Relaxed surfaces of Nb3Te5Sb2 (I-43m)

Miller indices refer to the conventional cell with roughly a = 9.8 Å. A slab's termination, or an adsorbate's site, needn't be the most stable one. Unless it was free, the lattice is the bulk crystal's, which may come from another functional.

A (110) slab (12 Nb, 8 Sb and 20 Te atoms), relaxed in r2SCAN+rVV10 with the first 14 atoms held:
40
Lattice="8.5329 0 0 -2.8443 8.0449 0 0 0 28.7142" pbc="T T F"
Sb 2.835 0 12.615
Te 5.75 0 12.615
Sb -0.945 2.673 12.615
Nb 1.95 2.758 12.615
Nb 3.738 5.286 12.615
Te -1.917 5.421 12.615
Te 4.266 3.017 14.357
Te 1.422 5.028 14.357
Te 0.928 1.312 14.888
Sb 4.744 6.708 14.93
Nb 6.582 1.379 15.004
Nb -0.894 6.666 15.004
Te 4.266 0 16.099
Te -1.422 4.022 16.099
Te 6.792 1.261 7.277
Te 3.75 5.367 7.703
Sb 1.913 2.791 7.811
Nb 4.726 2.699 8.231
Nb 1.007 5.313 8.382
Te -1.44 4.223 9.005
Te 1.244 8.008 9.01
Te 0.885 1.343 10.179
Nb 6.503 1.437 10.187
Sb 4.706 6.742 10.17
Nb -0.904 6.693 10.288
Te 4.247 3.027 10.93
Te 1.41 5.036 11.005
Nb 4.786 2.649 17.215
Sb 1.915 2.707 17.235
Nb 0.902 5.395 17.217
Te 3.757 5.313 17.29
Te 7.073 1.038 17.836
Te -1.38 7.015 17.837
Nb 0.864 1.222 19.418
Nb 4.85 6.859 19.434
Sb 5.642 4.131 19.616
Sb 2.013 6.698 19.617
Te 3.705 1.414 19.728
Te 0.097 3.964 19.727
Te 0.031 0.045 21.686

A (100) slab (18 Nb, 12 Sb and 30 Te atoms), relaxed in r2SCAN+rVV10:
60
Lattice="9.8529 0 0 0 9.8529 0 0 0 29.5594" pbc="T T F"
Te 4.926 0 7.477
Sb 8.222 1.634 8.1
Sb 1.631 8.219 8.1
Te 1.471 1.484 8.171
Te 8.382 8.369 8.171
Nb 4.926 4.926 8.941
Te 2.21 4.941 9.338
Te 7.643 4.912 9.338
Te 4.93 2.367 9.697
Te 4.923 7.486 9.697
Nb 6.514 0.001 9.897
Nb 0.001 3.296 9.876
Nb 9.852 6.557 9.876
Nb 3.339 9.852 9.897
Sb 1.64 1.634 11.495
Te 8.239 1.606 11.481
Nb 4.926 4.926 11.459
Te 1.614 8.247 11.481
Sb 8.212 8.219 11.495
Te 4.926 0 12.313
Te 0 4.926 12.259
Sb 6.601 3.281 13.133
Sb 3.252 6.572 13.133
Nb 0 0 13.246
Te 3.279 3.309 13.162
Te 6.574 6.544 13.162
Te 2.473 0 14.78
Te 7.38 0 14.78
Nb 4.926 1.559 14.78
Te 0 2.472 14.78
Nb 1.529 4.926 14.78
Nb 8.324 4.926 14.78
Te 0 7.381 14.78
Nb 4.926 8.293 14.78
Nb 0 0 16.313
Sb 3.252 3.281 16.427
Te 6.574 3.309 16.397
Te 3.279 6.544 16.397
Sb 6.601 6.572 16.427
Te 4.926 0 17.247
Te 0 4.926 17.3
Te 1.614 1.606 18.079
Sb 8.212 1.634 18.064
Nb 4.926 4.926 18.101
Sb 1.64 8.219 18.064
Te 8.239 8.247 18.079
Nb 3.339 0.001 19.662
Nb 9.852 3.296 19.683
Nb 0.001 6.557 19.683
Nb 6.514 9.852 19.662
Te 4.923 2.367 19.862
Te 4.93 7.486 19.862
Te 2.21 4.912 20.222
Te 7.643 4.941 20.222
Nb 4.926 4.926 20.618
Te 8.382 1.484 21.389
Te 1.471 8.369 21.389
Sb 1.631 1.634 21.46
Sb 8.222 8.219 21.46
Te 4.926 0 22.082

A (100) slab (18 Nb, 12 Sb and 30 Te atoms), relaxed in r2SCAN+rVV10:
60
Lattice="9.8529 0 0 0 9.8529 0 0 0 29.5594" pbc="T T F"
Te 4.926 0 7.437
Te 1.393 1.588 8.126
Sb 8.324 1.744 8.082
Sb 1.529 8.109 8.082
Te 8.459 8.265 8.126
Nb 4.926 4.926 8.883
Te 4.922 2.345 9.608
Te 2.289 4.937 9.592
Te 7.564 4.916 9.592
Te 4.931 7.508 9.608
Nb 6.528 0.005 9.848
Nb 3.325 9.848 9.848
Nb 9.852 3.315 9.922
Nb 0.001 6.538 9.922
Nb 4.926 4.926 11.414
Sb 1.649 1.628 11.49
Te 8.237 1.6 11.473
Sb 8.204 8.225 11.49
Te 1.616 8.253 11.473
Te 4.926 0 12.271
Te 0 4.926 12.329
Sb 6.576 3.269 13.134
Sb 3.276 6.584 13.134
Nb 0 0 13.244
Te 3.308 3.303 13.163
Te 6.545 6.55 13.163
Te 2.473 0 14.78
Te 7.38 0 14.78
Nb 4.926 1.541 14.78
Te 0 2.467 14.78
Nb 1.551 4.926 14.78
Nb 8.302 4.926 14.78
Te 0 7.386 14.78
Nb 4.926 8.312 14.78
Nb 0 0 16.316
Sb 3.276 3.269 16.426
Te 6.545 3.303 16.397
Te 3.308 6.55 16.397
Sb 6.576 6.584 16.426
Te 0 4.926 17.231
Te 4.926 0 17.289
Te 1.616 1.6 18.087
Sb 8.204 1.628 18.069
Nb 4.926 4.926 18.146
Sb 1.649 8.225 18.069
Te 8.237 8.253 18.087
Nb 0.001 3.315 19.637
Nb 9.852 6.538 19.637
Nb 3.325 0.005 19.711
Nb 6.528 9.848 19.711
Te 4.931 2.345 19.951
Te 2.289 4.916 19.967
Te 7.564 4.937 19.967
Te 4.922 7.508 19.951
Nb 4.926 4.926 20.676
Te 8.459 1.588 21.433
Te 1.393 8.265 21.433
Sb 1.529 1.744 21.477
Sb 8.324 8.109 21.477
Te 4.926 0 22.123

A (110) slab (12 Nb, 8 Sb and 20 Te atoms), relaxed in r2SCAN+rVV10 with the first 16 atoms held:
40
Lattice="8.5329 0 0 -2.8443 8.0449 0 0 0 28.1834" pbc="T T F"
Sb 2.835 0 12.085
Te 5.75 0 12.085
Sb -0.945 2.673 12.085
Nb 1.95 2.758 12.085
Nb 3.738 5.286 12.085
Te -1.917 5.421 12.085
Te 4.266 3.017 13.826
Te 1.422 5.028 13.826
Te 0.928 1.312 14.357
Sb 4.744 6.708 14.399
Nb 6.582 1.379 14.473
Nb -0.894 6.666 14.473
Te 4.266 0 15.568
Te -1.422 4.022 15.568
Nb 4.795 2.643 16.663
Nb 0.894 5.402 16.663
Te 3.768 5.328 7.208
Sb 1.978 2.798 7.319
Nb 4.684 2.709 7.839
Nb 0.993 5.32 7.839
Te 4.26 0.004 8.349
Te -1.416 4.018 8.349
Te 0.908 1.285 9.622
Sb 4.756 6.726 9.619
Nb 6.526 1.437 9.723
Nb -0.821 6.632 9.723
Te 4.256 3.021 10.454
Te 1.429 5.019 10.454
Sb 1.912 2.704 16.712
Te 3.761 5.319 16.767
Te 7.094 1.011 17.283
Te -1.412 7.025 17.283
Nb 0.888 1.256 18.919
Nb 4.814 6.808 18.938
Sb 5.643 4.078 19.101
Sb 1.964 6.679 19.101
Te 3.725 1.443 19.158
Te 0.119 3.993 19.158
Te 7.424 0.827 20.901
Te -1.695 7.275 20.901

A (211) slab (18 Nb, 12 Sb and 30 Te atoms), relaxed in r2SCAN+rVV10 with the first 24 atoms held:
60
Lattice="8.5329 0 0 0 13.9342 0 0 0 26.8473" pbc="T T F"
Te 4.266 3.484 11.412
Sb 2.835 6.967 11.412
Te 5.75 6.967 11.412
Te 4.266 10.451 11.412
Te 7.111 1.742 12.418
Te 7.111 12.192 12.418
Nb 0.894 0 12.676
Te 0.928 4.695 12.725
Te 0.928 9.24 12.725
Te 3.772 0 12.811
Nb 6.582 4.578 12.792
Nb 6.582 9.356 12.792
Sb 1.899 2.315 14.098
Nb 4.795 2.389 14.056
Sb 7.588 6.967 14.085
Nb 4.795 11.545 14.056
Sb 1.899 11.619 14.098
Nb 1.95 6.967 14.171
Te 4.266 5.225 14.429
Te 4.266 8.709 14.429
Te 0.061 0 15.435
Sb 5.679 0 15.435
Te 7.111 3.484 15.435
Te 7.111 10.451 15.435
Te 3.341 0 7.278
Te 4.119 5.015 8.249
Te 4.119 8.919 8.249
Te 6.624 2.11 8.574
Te 6.624 11.824 8.574
Te 0.728 6.967 8.808
Nb 6.383 6.967 8.8
Nb 3.809 2.279 8.898
Nb 3.809 11.655 8.898
Sb 7.543 4.539 9.893
Sb 7.543 9.395 9.893
Nb 1.956 4.561 10.039
Nb 1.956 9.373 10.039
Sb 4.806 0 10.177
Nb 7.63 0 10.203
Te 1.424 1.763 10.301
Te 1.424 12.171 10.301
Te 1.431 5.257 16.456
Te 1.431 8.678 16.456
Nb 3.755 6.967 16.659
Te 6.592 6.967 16.743
Nb 0.877 2.411 16.836
Nb 0.877 11.523 16.836
Te 3.792 2.372 16.879
Te 3.792 11.562 16.879
Nb 7.577 4.635 18.009
Nb 7.577 9.299 18.009
Sb 2.086 0 18.097
Nb 4.949 0 18.071
Sb 4.672 4.883 18.32
Sb 4.672 9.051 18.32
Te 7.072 1.818 18.475
Te 7.072 12.116 18.475
Te 1.26 3.586 19.403
Te 1.26 10.348 19.403
Sb 7.695 6.967 19.555

A (111) slab (24 Nb, 16 Sb and 40 Te atoms), relaxed in r2SCAN+rVV10 with the first 38 atoms held:
80
Lattice="13.9342 0 0 6.9671 12.0673 0 0 0 26.087" pbc="T T F"
Te 2.273 1.312 11.101
Nb 6.967 1.264 11.067
Te 11.662 1.312 11.101
Nb 4.578 5.402 11.067
Nb 9.356 5.402 11.067
Te 6.967 9.443 11.101
Te 12.192 5.028 11.595
Te 15.676 5.028 11.595
Te 10.451 8.045 11.595
Te 17.418 8.045 11.595
Te 12.192 11.062 11.595
Te 15.676 11.062 11.595
Sb 4.652 2.686 12.073
Sb 9.282 2.686 12.073
Nb 13.934 2.758 12.124
Sb 6.967 6.695 12.073
Nb 9.356 10.688 12.124
Nb 18.512 10.688 12.124
Sb 0 0 13.008
Te 13.934 8.045 13.079
Te 6.967 1.398 13.945
Te 4.695 5.335 13.945
Te 9.24 5.335 13.945
Nb 13.934 5.286 13.911
Nb 11.545 9.424 13.911
Nb 16.323 9.424 13.911
Te 3.484 0 14.44
Te 10.451 0 14.44
Te 1.742 3.017 14.44
Te 12.192 3.017 14.44
Te 5.225 9.051 14.44
Te 8.709 9.051 14.44
Sb 11.619 6.708 14.917
Sb 16.249 6.708 14.917
Sb 13.934 10.718 14.917
Nb 4.578 2.643 14.968
Nb 9.356 2.643 14.968
Nb 6.967 6.781 14.968
Te 0 0 7.682
Te 13.934 5.623 8.082
Te 11.837 9.256 8.082
Te 16.031 9.256 8.082
Nb 2.437 1.407 8.402
Nb 11.497 1.407 8.402
Nb 6.967 9.254 8.402
Te 5.237 0.908 8.695
Te 8.697 0.908 8.695
Te 3.405 4.082 8.695
Te 10.529 4.082 8.695
Te 5.135 7.078 8.695
Te 8.8 7.078 8.695
Sb 13.934 2.864 9.112
Sb 9.447 10.635 9.112
Sb 18.421 10.635 9.112
Nb 11.585 6.689 9.357
Nb 16.283 6.689 9.357
Nb 13.934 10.757 9.357
Te 6.967 4.022 10.213
Sb 13.934 8.045 10.217
Te 0 0 15.839
Sb 6.967 4.022 15.758
Nb 2.339 1.35 16.679
Nb 11.595 1.35 16.679
Nb 6.967 9.367 16.679
Te 13.934 5.189 16.997
Te 11.461 9.473 16.997
Te 16.408 9.473 16.997
Te 5.132 0.964 17.33
Te 8.802 0.964 17.33
Te 3.401 3.963 17.33
Te 10.534 3.963 17.33
Te 5.236 7.141 17.33
Te 8.698 7.141 17.33
Nb 11.483 6.63 17.608
Nb 16.385 6.63 17.608
Nb 13.934 10.875 17.608
Sb 13.934 2.362 17.958
Sb 9.012 10.887 17.958
Sb 18.856 10.887 17.958
Sb 13.934 8.045 18.434
